Relaxed point defects in MgZn3Se4 (I-42m)

Each is one defect in a periodic cell, named by the atoms that it adds and removes. Nearby atoms may have rearranged, and its site needn't be the most stable one. Unless it was free, the lattice is the bulk crystal's, which may come from another functional.

As in place of one Se atom (AsMg12Se47Zn36, charge +1), relaxed in r2SCAN:
96
Lattice="-8.6082 -8.6082 -5.733 8.6082 -8.6082 -5.733 5.7388 -5.7388 11.466" pbc="T T T"
Se -1.528 -15.686 -10.199
Zn -0.115 -14.405 -8.661
As 0.952 -16.261 -7.448
Se 4.261 -12.967 -7.182
Se -1.405 -12.875 -7.229
Mg -2.86 -14.354 -5.759
Zn -0.023 -11.475 -5.765
Zn 5.71 -11.538 -5.754
Mg 2.786 -14.4 -5.661
Mg -2.899 -8.617 -5.739
Mg 2.88 -8.647 -5.709
Zn 0.172 -17.051 -5.263
Se 4.334 -15.835 -4.286
Se 1.355 -12.862 -4.265
Se -1.399 -10.09 -4.286
Se -4.396 -7.173 -4.251
Se 1.38 -7.156 -4.295
Se 7.15 -12.84 -4.244
Se 4.401 -10.098 -4.24
Se 1.461 -18.671 -4.118
Se -1.451 -15.75 -4.13
Zn 8.759 -11.454 -2.978
Zn 5.774 -8.471 -2.983
Zn 5.756 -14.355 -2.889
Zn -2.87 -11.479 -2.893
Zn 2.868 -11.459 -2.878
Zn -5.812 -8.718 -2.943
Zn -0.008 -8.611 -2.895
Zn -2.904 -5.789 -2.87
Zn 2.856 -5.759 -2.924
Zn 2.923 -17.187 -2.799
Zn -0.014 -14.274 -2.777
Se 7.742 -9.48 -1.681
Se 4.302 -18.679 -1.467
Se 7.214 -15.753 -1.487
Se 1.486 -15.711 -1.455
Se 4.288 -12.937 -1.49
Se -4.275 -10.01 -1.5
Se 1.471 -10 -1.487
Se -1.473 -7.218 -1.479
Se 4.278 -7.213 -1.508
Se 1.471 -4.31 -1.524
Se -1.509 -12.912 -1.425
Zn 2.941 -2.952 -0.131
Mg -0.011 -17.196 0
Mg 5.776 -17.239 0.026
Zn 8.609 -14.363 -0.031
Zn 2.892 -14.343 0.01
Mg -5.737 -11.475 -0.012
Mg 0.002 -11.456 0.017
Zn -2.875 -8.611 -0.048
Zn 2.865 -8.592 -0.05
Mg -0.003 -5.733 -0.007
Mg 5.636 -11.556 0.142
Se 1.536 -1.546 1.259
Se 1.485 -7.215 1.442
Se 4.275 -4.281 1.441
Se 7.205 -18.755 1.5
Se 9.956 -15.759 1.471
Se 4.29 -15.74 1.454
Se 7.235 -12.96 1.465
Se 1.492 -12.95 1.457
Se -1.494 -9.976 1.455
Se 4.253 -9.946 1.479
Zn 2.882 -17.222 2.826
Zn 0.004 -14.355 2.838
Zn -2.865 -11.477 2.844
Zn 0.015 -8.612 2.843
Zn 2.881 -5.745 2.841
Zn 8.584 -17.25 2.875
Zn 5.736 -14.364 2.881
Zn 11.458 -14.369 2.851
Zn 2.859 -11.478 2.878
Zn 8.571 -11.513 2.938
Zn 5.716 -8.608 2.957
Se 1.421 -15.83 4.204
Se -1.391 -12.878 4.227
Se 1.396 -4.344 4.244
Se 7.137 -15.831 4.268
Se 4.332 -12.886 4.255
Se 10.055 -12.912 4.263
Se 1.377 -10.1 4.265
Se 7.111 -10.099 4.303
Se 4.31 -7.121 4.302
Zn 11.399 -11.407 5.631
Zn -0.016 -11.509 5.725
Zn 5.695 -11.504 5.738
Mg 2.838 -8.624 5.746
Zn 5.717 -5.725 5.755
Se 4.303 -10.123 7.205
Se 10.067 -10.075 7.177
Se 7.108 -7.134 7.196
Se 4.317 -4.349 7.214
Zn 5.726 -8.64 8.567
Se 4.214 -7.28 9.96
Mg 5.716 -5.771 11.372

As in place of one Se atom (AsMg12Se47Zn36, atomic moments summing to 0.5 μB), relaxed in r2SCAN:
96
Lattice="-8.6082 -8.6082 -5.733 8.6082 -8.6082 -5.733 5.7388 -5.7388 11.466" pbc="T T T"
Se -1.486 -15.726 -10.013
Zn 0.023 -14.338 -8.601
As 1.303 -15.906 -7.298
Se -1.407 -12.854 -7.225
Se 4.31 -12.91 -7.203
Zn -0.018 -11.477 -5.759
Mg 2.86 -20.064 -5.741
Mg 2.846 -14.36 -5.681
Mg -2.86 -14.344 -5.746
Zn 5.718 -11.494 -5.748
Mg 2.86 -8.614 -5.729
Mg 8.598 -8.613 -5.736
Zn 0.055 -17.142 -5.63
Se 4.344 -15.843 -4.264
Se 1.363 -12.869 -4.26
Se 7.126 -12.86 -4.271
Se -1.391 -10.085 -4.271
Se 4.348 -10.094 -4.266
Se -4.329 -7.136 -4.292
Se 1.383 -7.131 -4.268
Zn 5.744 -14.341 -2.875
Zn -2.864 -11.482 -2.877
Zn 2.875 -11.484 -2.872
Zn 8.617 -11.459 -2.883
Zn -5.744 -8.583 -2.869
Zn 0.004 -8.616 -2.871
Zn 5.751 -8.601 -2.882
Zn -2.87 -5.759 -2.876
Zn 2.873 -5.746 -2.879
Zn 2.861 -17.222 -2.839
Zn -0.024 -14.342 -2.833
Se 4.261 -18.697 -1.464
Se 1.48 -15.723 -1.457
Se 7.222 -15.731 -1.481
Se 4.279 -12.94 -1.469
Se -4.256 -10.012 -1.49
Se 1.482 -10.005 -1.472
Se 7.271 -9.941 -1.468
Se -1.476 -7.222 -1.469
Se 4.267 -7.219 -1.481
Se 1.48 -4.269 -1.479
Se -1.491 -12.948 -1.449
Mg -0.008 -17.204 0.004
Mg 5.737 -17.202 -0.014
Zn 2.882 -14.331 0.006
Zn 8.612 -14.34 -0.005
Mg -0.004 -11.469 0.004
Mg 5.768 -11.44 -0.012
Zn -2.872 -8.629 -0.023
Zn 2.876 -8.606 -0.009
Mg -0.001 -5.737 -0.004
Zn 2.879 -2.88 -0.017
Se 7.217 -18.673 1.438
Se 1.488 -1.487 1.442
Se 4.266 -15.728 1.464
Se 9.991 -15.737 1.469
Se 1.477 -12.948 1.465
Se 7.217 -12.946 1.461
Se -1.483 -9.995 1.472
Se 4.266 -9.994 1.465
Se 9.997 -10.016 1.513
Se 1.48 -7.214 1.46
Se 7.183 -7.204 1.515
Se 4.265 -4.266 1.461
Zn 2.866 -17.202 2.856
Zn 8.603 -17.226 2.854
Zn 11.474 -14.351 2.862
Zn -0.003 -14.34 2.859
Zn 5.747 -14.343 2.855
Zn -2.869 -11.481 2.866
Zn 2.875 -11.477 2.855
Zn 8.593 -11.488 2.893
Zn 0.007 -8.607 2.856
Zn 5.711 -8.604 2.899
Zn 2.868 -5.732 2.861
Se 1.385 -15.819 4.251
Se 7.134 -15.828 4.257
Se -1.398 -12.872 4.262
Se 4.355 -12.865 4.254
Se 10.079 -12.881 4.27
Se 1.392 -10.087 4.254
Se 7.119 -10.08 4.277
Se 4.326 -7.119 4.284
Se 1.389 -4.337 4.255
Mg 2.877 -14.351 5.712
Zn -0.001 -11.479 5.728
Zn 5.725 -11.47 5.739
Zn 11.463 -11.473 5.726
Mg 2.852 -8.611 5.737
Zn 5.717 -5.722 5.748
Se 4.334 -10.083 7.207
Se 10.079 -10.078 7.196
Se 7.117 -7.122 7.203
Se 4.326 -4.332 7.208
Zn 5.741 -8.615 8.596
Se 4.247 -7.232 9.99

Bi in place of one Se atom (BiMg6Se23Zn18, charge +3), loosely relaxed in r2SCAN:
48
Lattice="2.8694 -8.6082 -5.733 2.8694 8.6082 -5.733 8.6082 -2.8694 5.733" pbc="T T T"
Mg 5.743 -0.013 -11.434
Zn 5.722 -3 -8.631
Se 7.15 -4.452 -7.315
Se 4.334 -1.423 -7.328
Se 10.024 -1.351 -7.063
Se 4.368 4.239 -7.133
Bi 7.797 2.252 -6.76
Zn 5.634 -5.723 -5.867
Mg 8.516 -2.99 -5.765
Zn 5.348 -0.411 -5.458
Se 7.135 4.007 -4.596
Se 4.319 -4.223 -4.462
Se 7.001 -7.099 -4.292
Se 10.028 -4.356 -4.252
Se 7.146 -1.406 -4.296
Se 4.218 1.313 -4.306
Se 4.345 7.016 -4.295
Se 12.97 -1.36 -4.198
Se 10.145 1.391 -4.156
Zn 6.055 -8.982 -3.208
Zn 5.64 -2.828 -2.963
Zn 11.486 -2.844 -2.951
Zn 5.715 2.715 -2.959
Zn 8.558 -5.78 -2.899
Zn 3.049 -5.607 -2.872
Zn 2.723 -0.028 -2.872
Zn 8.551 0.048 -2.88
Zn 11.591 2.683 -2.715
Se 9.924 -1.523 -1.572
Se 9.911 -7.263 -1.547
Se 6.967 -4.396 -1.501
Se 4.171 -1.489 -1.539
Se 1.365 1.455 -1.525
Se 7.161 1.45 -1.482
Se 9.973 4.207 -1.488
Mg 11.359 -5.719 -0.161
Zn 2.874 -2.917 -0.07
Mg 11.371 -0.063 -0.052
Mg 5.6 0.026 -0.083
Zn 8.642 -2.768 -0.042
Zn 8.492 2.845 0.013
Zn 8.702 -8.553 0.117
Mg 6.871 -4.695 1.246
Se 9.834 -4.321 1.419
Se 7.088 -1.518 1.398
Se 9.936 1.449 1.406
Zn 8.565 0.006 2.808
Zn 5.936 -2.569 3.237

Bi in place of one Se atom (BiMg6Se23Zn18, charge +2, atomic moments summing to 0.7 μB), loosely relaxed in r2SCAN:
48
Lattice="2.8694 -8.6082 -5.733 2.8694 8.6082 -5.733 8.6082 -2.8694 5.733" pbc="T T T"
Zn 5.706 -2.913 -8.547
Se 7.144 -4.404 -7.255
Se 4.413 -1.315 -7.227
Se 4.25 4.298 -7.224
Se 10.023 -1.349 -7.111
Bi 7.12 1.876 -6.684
Zn 5.671 -5.747 -5.827
Zn 5.679 5.667 -5.841
Mg 8.542 -2.957 -5.702
Zn 5.696 -0.091 -5.518
Se 6.948 3.878 -4.678
Se 4.353 -4.271 -4.397
Se 7.11 -7.086 -4.306
Se 12.903 -1.368 -4.281
Se 10.015 1.39 -4.301
Se 4.346 7.033 -4.286
Se 10.086 -4.345 -4.243
Se 7.133 -1.492 -4.189
Se 4.172 1.272 -4.204
Zn 6.081 -8.929 -3.255
Zn 2.874 -5.569 -2.992
Zn 11.517 -2.846 -2.9
Zn 8.565 -0.009 -2.883
Zn 5.638 2.701 -2.888
Zn 11.491 2.726 -2.891
Zn 8.623 -5.746 -2.847
Zn 5.689 -2.922 -2.85
Zn 2.719 -0.103 -2.837
Se 10.009 -7.232 -1.514
Se 7.183 -4.303 -1.463
Se 4.193 -1.53 -1.484
Se 10.032 -1.442 -1.54
Se 1.393 1.432 -1.485
Se 7.193 1.452 -1.48
Se 9.95 4.202 -1.532
Zn 8.684 -2.851 -0.194
Mg 11.474 -5.67 -0.1
Mg 5.671 -0.007 -0.071
Zn 8.664 -8.515 0.04
Mg 11.433 -0.042 0.039
Zn 8.523 2.842 0.021
Mg 11.464 5.693 0.012
Mg 6.645 -4.74 0.993
Se 9.877 -4.315 1.407
Se 7.169 -1.54 1.386
Se 9.976 1.488 1.458
Zn 8.612 -0.01 2.824
Zn 6.009 -2.512 3.233

Bi in place of one Se atom (BiMg12Se47Zn36, charge -1), relaxed in r2SCAN:
96
Lattice="-8.6082 -8.6082 -5.733 8.6082 -8.6082 -5.733 5.7388 -5.7388 11.466" pbc="T T T"
Mg 0.019 -17.198 -11.417
Zn -0.051 -14.303 -8.643
Se -1.454 -12.81 -7.219
Se 4.412 -12.817 -7.215
Bi 1.449 -15.768 -7.138
Mg 2.858 -20.045 -5.731
Mg -2.833 -14.362 -5.738
Zn -0.008 -11.499 -5.744
Zn 5.777 -11.436 -5.744
Mg 2.861 -8.649 -5.723
Mg 3.016 -14.204 -5.581
Se 7.129 -12.87 -4.271
Se -1.389 -10.096 -4.26
Se 4.341 -10.104 -4.251
Se 1.391 -7.158 -4.266
Se -4.289 -7.137 -4.331
Se 7.069 -7.126 -4.303
Se 4.412 -15.844 -4.202
Se 1.368 -12.818 -4.195
Zn 2.862 -17.237 -2.885
Zn -0.003 -14.384 -2.868
Zn -2.843 -11.519 -2.86
Zn 8.602 -11.464 -2.869
Zn -5.689 -8.653 -2.917
Zn -0.006 -8.622 -2.858
Zn 5.752 -8.618 -2.867
Zn -2.881 -5.761 -2.877
Zn 2.878 -5.762 -2.878
Zn 5.779 -14.348 -2.834
Zn 2.858 -11.457 -2.818
Se 4.246 -18.706 -1.466
Se 1.475 -15.765 -1.468
Se 7.258 -15.73 -1.459
Se -1.462 -12.991 -1.451
Se 4.244 -12.977 -1.459
Se -4.203 -10.059 -1.483
Se 7.159 -10.062 -1.461
Se -1.486 -7.227 -1.468
Se 4.27 -7.22 -1.467
Se 1.47 -4.301 -1.496
Se 1.47 -9.98 -1.427
Mg 5.729 -17.193 -0.036
Zn 2.844 -14.356 -0.001
Zn 8.64 -14.339 0.005
Mg -0.013 -11.483 0.009
Mg 5.706 -11.502 0.012
Zn -2.884 -8.627 -0.013
Zn 2.872 -8.584 0.015
Mg -0.015 -5.745 -0.005
Zn 2.856 -2.918 -0.022
Zn 8.556 -8.661 0.05
Se 7.211 -18.638 1.411
Se 1.49 -1.54 1.427
Se 4.248 -15.739 1.461
Se 10.004 -15.736 1.484
Se 1.463 -12.964 1.477
Se 7.205 -12.977 1.462
Se 9.969 -10.059 1.532
Se -1.478 -10.005 1.48
Se 4.245 -10 1.481
Se 1.473 -7.201 1.477
Se 7.156 -7.243 1.532
Se 4.272 -4.285 1.46
Zn 2.827 -17.184 2.867
Zn 8.606 -17.242 2.86
Zn 5.745 -14.37 2.86
Zn 11.485 -14.354 2.875
Zn -0.029 -14.335 2.885
Zn -2.874 -11.482 2.878
Zn 2.868 -11.492 2.869
Zn 8.579 -11.517 2.89
Zn 0.012 -8.619 2.864
Zn 5.692 -8.604 2.909
Zn 2.867 -5.726 2.875
Se 4.362 -12.882 4.248
Se 1.351 -15.813 4.266
Se 7.127 -15.849 4.258
Se -1.399 -12.854 4.282
Se 10.053 -12.91 4.27
Se 1.401 -10.094 4.259
Se 7.107 -10.1 4.276
Se 4.307 -7.123 4.305
Se 1.399 -4.326 4.268
Mg 2.892 -14.37 5.704
Zn 5.738 -11.495 5.74
Zn 11.439 -11.491 5.709
Mg 8.585 -8.611 5.728
Zn 5.716 -5.724 5.75
Zn 0.004 -11.469 5.751
Mg 2.849 -8.622 5.754
Se 4.348 -10.097 7.2
Se 10.066 -10.083 7.19
Se 7.12 -7.126 7.202
Se 4.328 -4.33 7.21
Zn 5.742 -8.619 8.596
Se 4.31 -7.186 9.998

Bi in place of one Se atom (BiMg12Se47Zn36, charge +1), relaxed in r2SCAN:
96
Lattice="-8.6082 -8.6082 -5.733 8.6082 -8.6082 -5.733 5.7388 -5.7388 11.466" pbc="T T T"
Zn -0.213 -14.242 -8.762
Bi 1.094 -16.147 -7.435
Se 4.241 -12.981 -7.168
Se -1.452 -12.816 -7.226
Zn -0.022 -11.454 -5.764
Zn 5.709 -11.545 -5.74
Mg 2.865 -8.664 -5.696
Mg 2.885 -14.313 -5.457
Zn 0.067 -17.157 -5.161
Se 7.044 -7.113 -4.443
Se -1.401 -10.091 -4.266
Se -4.347 -7.17 -4.294
Se 1.377 -7.171 -4.273
Se 4.38 -15.875 -4.209
Se 7.143 -12.863 -4.246
Se 1.32 -12.83 -4.197
Se 4.377 -10.123 -4.235
Zn -5.632 -8.853 -3.052
Zn 5.749 -8.532 -2.951
Zn -2.831 -11.527 -2.876
Zn 8.704 -11.484 -2.926
Zn -0.008 -8.623 -2.862
Zn 2.871 -5.769 -2.925
Zn 2.912 -17.223 -2.755
Zn 5.775 -14.34 -2.836
Zn 2.868 -11.464 -2.816
Zn -2.906 -5.792 -2.849
Zn -0.014 -14.318 -2.738
Se 7.562 -9.666 -1.557
Se 7.246 -15.739 -1.47
Se -4.212 -10.062 -1.477
Se -1.482 -7.226 -1.458
Se 4.277 -7.223 -1.498
Se 1.462 -4.339 -1.532
Se 4.301 -18.707 -1.437
Se 1.515 -15.711 -1.427
Se -1.496 -12.947 -1.389
Se 4.346 -12.882 -1.444
Se 1.475 -9.987 -1.446
Zn 2.914 -2.99 -0.126
Mg -0.019 -17.194 -0.003
Mg 5.767 -17.206 -0.009
Zn 8.63 -14.357 0.002
Zn 2.931 -14.302 0.014
Mg 0.005 -11.461 0.028
Mg 5.857 -11.331 -0.036
Zn -2.852 -8.63 -0.014
Zn 2.882 -8.594 -0.002
Mg 0.002 -5.75 0.005
Mg 5.746 -5.747 -0.03
Se 1.505 -1.599 1.283
Se 7.21 -18.713 1.446
Se 4.286 -15.737 1.447
Se 7.211 -12.929 1.417
Se 9.961 -15.776 1.494
Se 1.492 -12.955 1.46
Se -1.485 -10.001 1.483
Se 4.292 -9.98 1.455
Se 1.484 -7.223 1.468
Se 4.279 -4.288 1.452
Se 7.114 -7.142 1.642
Se 10.073 -10.107 1.652
Zn 2.84 -17.185 2.811
Zn 0.002 -14.353 2.844
Zn 5.741 -14.334 2.837
Zn 2.884 -11.485 2.844
Zn 8.558 -17.251 2.887
Zn 11.449 -14.387 2.875
Zn 8.538 -11.55 2.938
Zn -2.867 -11.491 2.866
Zn 0.01 -8.622 2.858
Zn 2.878 -5.749 2.857
Zn 5.667 -8.624 2.978
Se 1.389 -15.828 4.229
Se -1.394 -12.89 4.245
Se 4.351 -12.877 4.243
Se 7.118 -15.818 4.253
Se 10.031 -12.938 4.269
Se 1.393 -10.111 4.25
Se 7.1 -10.104 4.309
Se 4.289 -7.123 4.326
Se 1.403 -4.347 4.262
Zn 11.377 -11.444 5.629
Mg 2.881 -14.368 5.697
Zn -0.007 -11.508 5.707
Mg 2.878 -2.878 5.734
Zn 5.7 -11.514 5.766
Mg 2.827 -8.638 5.758
Zn 5.708 -5.741 5.782
Se 4.295 -10.129 7.22
Se 10.065 -10.078 7.167
Se 7.106 -7.144 7.216
Se 4.315 -4.357 7.238
Zn 5.716 -8.657 8.583
Se 4.216 -7.286 9.985
Mg 5.722 -5.777 11.401

Bi in place of one Se atom (BiMg12Se47Zn36, atomic moments summing to 0.7 μB), relaxed in r2SCAN:
96
Lattice="-8.6082 -8.6082 -5.733 8.6082 -8.6082 -5.733 5.7388 -5.7388 11.466" pbc="T T T"
Zn -0.08 -14.219 -8.698
Bi 1.323 -15.902 -7.272
Se 4.336 -12.883 -7.227
Se -1.454 -12.814 -7.225
Zn -0.014 -11.475 -5.766
Zn 5.734 -11.486 -5.753
Mg 2.854 -8.653 -5.716
Mg 8.61 -8.613 -5.722
Mg 2.993 -14.218 -5.543
Se 7.126 -12.873 -4.277
Se -1.39 -10.1 -4.268
Se 4.344 -10.116 -4.257
Se 1.384 -7.153 -4.271
Se -4.279 -7.135 -4.344
Se 7.084 -7.125 -4.31
Se 4.369 -15.871 -4.238
Se 1.344 -12.845 -4.23
Zn -5.592 -8.69 -2.964
Zn 5.757 -14.354 -2.863
Zn -2.835 -11.531 -2.874
Zn 8.611 -11.478 -2.878
Zn -0.004 -8.621 -2.87
Zn 5.747 -8.617 -2.882
Zn -2.862 -5.762 -2.88
Zn 2.872 -5.753 -2.89
Zn 2.847 -17.238 -2.846
Zn -0.022 -14.363 -2.839
Zn 2.854 -11.468 -2.834
Se 4.247 -18.71 -1.47
Se 1.472 -15.745 -1.466
Se 7.239 -15.728 -1.486
Se 4.261 -12.962 -1.476
Se -4.201 -10.067 -1.478
Se 7.238 -9.984 -1.464
Se -1.481 -7.225 -1.468
Se 4.265 -7.227 -1.488
Se 1.467 -4.295 -1.496
Se -1.471 -12.977 -1.438
Se 1.47 -9.991 -1.45
Mg 5.721 -17.187 -0.054
Zn 2.871 -14.347 -0.004
Zn 8.627 -14.347 -0.005
Mg -0.003 -11.479 0.013
Mg 5.741 -11.473 -0.022
Mg 11.462 -11.465 -0.01
Zn -2.859 -8.634 -0.019
Zn 2.883 -8.603 0.001
Mg 5.748 -5.753 -0.028
Mg -0.005 -5.748 -0.003
Zn 2.857 -2.923 -0.029
Zn 8.547 -8.652 0.23
Se 7.215 -18.641 1.383
Se 7.209 -12.962 1.445
Se 1.492 -1.526 1.431
Se 4.251 -15.74 1.451
Se 9.998 -15.741 1.467
Se 1.478 -12.964 1.464
Se -1.478 -10.006 1.477
Se 4.261 -10.009 1.461
Se 1.482 -7.217 1.459
Se 4.272 -4.285 1.45
Se 9.989 -10.079 1.553
Se 7.126 -7.21 1.556
Zn 2.816 -17.184 2.845
Zn 8.589 -17.225 2.833
Zn 5.745 -14.357 2.836
Zn 11.483 -14.363 2.864
Zn -0.014 -14.341 2.857
Zn -2.874 -11.486 2.866
Zn 2.874 -11.489 2.853
Zn 8.565 -11.529 2.913
Zn 0.011 -8.615 2.851
Zn 5.667 -8.617 2.921
Zn 2.873 -5.74 2.855
Se 7.127 -15.84 4.243
Se 4.364 -12.881 4.232
Se 1.398 -10.095 4.245
Se 1.355 -15.822 4.254
Se -1.404 -12.873 4.262
Se 10.054 -12.925 4.271
Se 7.102 -10.095 4.274
Se 4.301 -7.124 4.302
Se 1.396 -4.344 4.252
Mg 2.904 -14.377 5.68
Zn 0.002 -11.486 5.713
Zn 5.728 -11.497 5.73
Zn 11.421 -11.491 5.691
Mg 2.846 -8.632 5.746
Mg 8.581 -8.607 5.723
Zn 5.711 -5.732 5.75
Se 4.346 -10.099 7.199
Se 10.061 -10.086 7.177
Se 7.116 -7.13 7.197
Se 4.325 -4.338 7.206
Zn 5.739 -8.619 8.59
Se 4.265 -7.227 9.998

Na in place of one Mg atom (Mg5NaSe24Zn18, charge +1), relaxed in r2SCAN:
48
Lattice="2.8694 -8.6082 -5.733 2.8694 8.6082 -5.733 8.6082 -2.8694 5.733" pbc="T T T"
Se 6.614 -0.891 -9.707
Zn 5.915 2.703 -8.471
Zn 5.598 -2.811 -8.437
Se 9.999 -1.415 -7.361
Se 4.296 4.224 -7.35
Se 7.189 -4.228 -7.221
Se 4.274 -1.501 -6.896
Se 7.245 1.448 -6.901
Zn 5.816 -5.63 -5.746
Mg 8.663 -2.835 -5.698
Mg 2.867 2.883 -5.7
Zn 5.771 -0.034 -5.637
Mg 2.772 -2.984 -5.513
Mg 8.709 2.959 -5.49
Se 10.16 1.22 -4.28
Se 4.378 1.424 -4.289
Se 6.997 4.447 -4.294
Se 7.125 -7.079 -4.247
Se 4.364 -4.426 -4.171
Se 10.128 -4.32 -4.247
Se 7.147 -1.453 -4.211
Se 13.476 -2.035 -3.996
Zn 8.615 -5.676 -2.868
Zn 2.87 0.109 -2.905
Zn 5.7 2.877 -2.851
Zn 5.653 -8.403 -2.796
Zn 5.747 -2.901 -2.83
Zn 8.583 -0.065 -2.825
Zn 11.564 -3.043 -2.697
Se 9.698 4.023 -1.778
Se 1.658 1.711 -1.587
Se 10.053 -7.193 -1.516
Se 10.078 -1.491 -1.486
Se 4.237 -1.431 -1.51
Se 7.14 1.418 -1.489
Se 7.225 -4.262 -1.402
Zn 8.301 -8.352 -0.46
Zn 3.092 -3.195 -0.448
Zn 8.652 -2.842 -0.029
Mg 5.69 -0.002 0.038
Zn 8.517 2.842 -0.043
Se 7.271 -1.423 1.436
Se 10.042 1.601 1.406
Se 9.959 -4.219 1.533
Zn 5.751 -2.813 2.727
Zn 8.571 -5.766 2.789
Zn 8.72 0.068 2.776
Na 8.621 -2.994 4.982

Na in place of one Mg atom (Mg5NaSe24Zn18, charge +2, atomic moments summing to 0.7 μB), relaxed in r2SCAN:
48
Lattice="2.8694 -8.6082 -5.733 2.8694 8.6082 -5.733 8.6082 -2.8694 5.733" pbc="T T T"
Se 6.615 -0.886 -9.762
Zn 5.613 -2.787 -8.452
Zn 8.489 0.188 -8.52
Zn 5.896 2.688 -8.485
Se 9.978 -1.42 -7.357
Se 4.299 4.217 -7.347
Se 7.177 -4.226 -7.221
Se 4.275 -1.482 -6.918
Se 7.21 1.449 -6.893
Zn 5.84 -5.608 -5.684
Mg 8.651 -2.832 -5.675
Zn 5.761 -0.051 -5.626
Mg 2.785 -2.977 -5.529
Mg 8.698 2.955 -5.491
Se 10.151 1.22 -4.277
Se 4.362 1.429 -4.264
Se 6.991 4.444 -4.28
Se 7.112 -7.088 -4.22
Se 4.354 -4.416 -4.16
Se 10.122 -4.324 -4.242
Se 7.137 -1.443 -4.195
Se 13.477 -2.027 -4.061
Zn 8.615 -5.675 -2.86
Zn 2.901 0.019 -2.912
Zn 11.446 2.82 -2.944
Zn 5.763 -2.911 -2.818
Zn 8.593 -0.065 -2.816
Zn 5.711 2.878 -2.838
Zn 11.568 -3.026 -2.728
Se 9.704 4.017 -1.772
Se 1.764 1.788 -1.674
Se 10.047 -7.2 -1.501
Se 10.078 -1.5 -1.49
Se 4.251 -1.446 -1.483
Se 7.147 1.421 -1.484
Se 7.228 -4.269 -1.391
Zn 8.294 -8.368 -0.451
Zn 3.074 -3.196 -0.433
Zn 8.651 -2.839 -0.031
Mg 11.459 0.004 0.025
Zn 8.515 2.841 -0.02
Mg 5.7 0.01 0.059
Se 10.049 1.6 1.418
Se 9.959 -4.229 1.532
Se 7.274 -1.43 1.451
Zn 5.736 -2.811 2.737
Zn 8.67 0.095 2.77
Na 8.672 -2.955 4.887

Na in place of one Mg atom (Mg11NaSe48Zn36, charge -1), relaxed in r2SCAN:
96
Lattice="-8.6082 -8.6082 -5.733 8.6082 -8.6082 -5.733 5.7388 -5.7388 11.466" pbc="T T T"
Se -1.555 -15.658 -9.915
Zn -0.031 -14.338 -8.594
Se 1.387 -15.831 -7.211
Se 4.318 -12.909 -7.206
Se -1.388 -12.835 -7.177
Zn 5.727 -11.489 -5.773
Mg -2.852 -14.354 -5.741
Mg 2.848 -14.366 -5.734
Zn -5.736 -11.478 -5.698
Zn 0.005 -11.458 -5.718
Mg -2.884 -8.61 -5.735
Se 1.401 -18.608 -4.272
Se -1.373 -15.827 -4.264
Se 4.353 -15.82 -4.27
Se -4.309 -12.892 -4.257
Se 1.4 -12.858 -4.258
Se 7.132 -12.855 -4.265
Se -1.389 -10.067 -4.253
Se 4.36 -10.085 -4.267
Se -4.355 -7.135 -4.268
Se 1.406 -7.127 -4.276
Zn 2.887 -17.223 -2.87
Zn 0.012 -14.342 -2.864
Zn 5.754 -14.336 -2.885
Zn -2.86 -11.479 -2.858
Zn 2.885 -11.458 -2.873
Zn 8.643 -11.479 -2.858
Zn -5.733 -8.646 -2.862
Zn 0.01 -8.588 -2.869
Zn 5.731 -8.57 -2.859
Zn -2.878 -5.745 -2.886
Zn 2.866 -5.717 -2.86
Se 4.26 -18.704 -1.475
Se 1.49 -15.74 -1.476
Se 7.201 -15.746 -1.473
Se -1.463 -12.955 -1.463
Se 4.277 -12.951 -1.48
Se 1.478 -9.993 -1.469
Se 7.213 -10 -1.474
Se -1.464 -7.192 -1.474
Se 1.482 -4.247 -1.467
Se -4.229 -10 -1.445
Se 4.234 -7.205 -1.446
Na 5.733 -22.941 -0.013
Zn 2.866 -20.072 0.037
Mg -0.016 -17.196 -0.003
Mg 5.742 -17.242 -0.005
Zn 8.595 -14.367 -0.002
Zn -2.858 -14.337 0.018
Zn 2.895 -14.348 -0.014
Mg -5.726 -11.485 -0.001
Mg 0.009 -11.473 0.004
Mg 5.747 -11.47 -0.005
Zn -2.845 -8.59 -0.007
Zn 2.855 -8.596 0.01
Zn 8.614 -8.614 -0.018
Mg 0.005 -5.712 0.001
Se 1.516 -12.95 1.438
Se 1.45 -18.655 1.473
Se 7.219 -18.708 1.464
Se 4.273 -15.75 1.461
Se 9.973 -15.753 1.457
Se -1.479 -15.734 1.476
Se -4.261 -12.953 1.475
Se 7.215 -12.955 1.467
Se -1.456 -9.968 1.451
Se 4.267 -9.989 1.463
Se 1.475 -7.198 1.476
Se 1.546 -1.548 1.544
Zn 2.861 -17.205 2.879
Zn 8.601 -17.239 2.862
Zn 5.746 -14.358 2.862
Zn 11.474 -14.38 2.861
Zn 0.012 -14.314 2.856
Zn -2.833 -11.469 2.856
Zn 2.878 -11.469 2.859
Zn 8.627 -11.481 2.865
Zn 0.014 -8.601 2.871
Zn 5.749 -8.601 2.864
Zn 2.885 -5.731 2.874
Se -1.306 -12.787 4.176
Se 1.385 -15.821 4.266
Se 7.144 -15.82 4.272
Se 4.346 -12.886 4.253
Se 10.101 -12.859 4.259
Se 1.434 -10.052 4.259
Se 7.136 -10.089 4.254
Se 4.369 -7.121 4.268
Se 1.395 -4.374 4.291
Mg 8.636 -14.341 5.727
Zn 0.016 -11.471 5.698
Zn 5.738 -11.492 5.714
Mg 2.89 -8.589 5.741
Se 4.35 -10.113 7.174
Zn 5.707 -8.614 8.597
Se 4.184 -7.295 9.917
